Relaxed point defects in Y4Te3S4 (C2/m)

Each is one defect in a periodic cell, named by the atoms that it adds and removes. Nearby atoms may have rearranged, and its site needn't be the most stable one. Unless it was free, the lattice is the bulk crystal's, which may come from another functional.

Ca in place of one Y atom (CaS20Te15Y19, charge +1), loosely relaxed in r2SCAN:
55
Lattice="-3.6883 0 9.9037 7.3446 -10.5386 0.022 7.3446 10.5386 0.022" pbc="T T T"
Te 7.293 0.027 0.284
Te 7.182 -4.177 0.442
Te 7.206 4.238 0.396
Ca 1.896 0.248 0.512
Y 9.556 -6.321 0.849
Y 9.549 -2.094 0.934
Y 9.518 2.128 0.981
Y 9.353 6.382 1.057
S 3.771 2.13 1.336
S 11.126 -4.216 1.414
S 11.139 0.015 1.47
S 11.021 4.293 1.508
S 3.334 -1.698 1.837
S 2.229 -0.435 3.163
S 1.97 4.154 3.518
Te 6.079 -8.501 3.62
Te 6.038 -4.225 3.603
S 9.315 -2.123 3.61
Te 6.085 -0.008 3.619
Te 6.042 4.195 3.613
S 1.927 -4.225 3.701
S 9.293 2.112 3.66
Te 6.046 8.418 3.678
Y 3.663 2.078 4.067
Y 3.556 6.284 4.192
Y 3.541 -6.336 4.278
Y 10.891 -0.007 4.265
Y 3.713 -2.285 4.469
Y 7.527 -6.433 5.66
Y 7.512 -2.126 5.709
Y 7.465 2.133 5.746
Y -0.028 -0.073 5.796
Y 7.401 6.345 5.791
S 1.767 1.918 6.173
Te 4.966 -8.456 6.332
S 9.07 -4.272 6.307
Te 5.012 -0.013 6.275
Te 4.97 4.204 6.3
Te 5.054 -4.339 6.355
S 1.753 -2.093 6.359
S 9.056 0.009 6.359
S 9.022 4.272 6.425
Te 4.924 8.408 6.382
S -0.03 4.164 8.415
S 7.205 -2.103 8.493
S -0.012 -0.037 8.456
S 7.161 2.149 8.543
S -0.126 -3.996 8.688
Y 1.638 -2.029 8.958
Y 8.774 0.036 9.021
Y 1.544 2.089 8.974
Y 1.477 6.332 8.972
Y 1.357 -6.233 9.074
Te 3.678 -8.223 9.362
Te 3.728 8.423 9.461
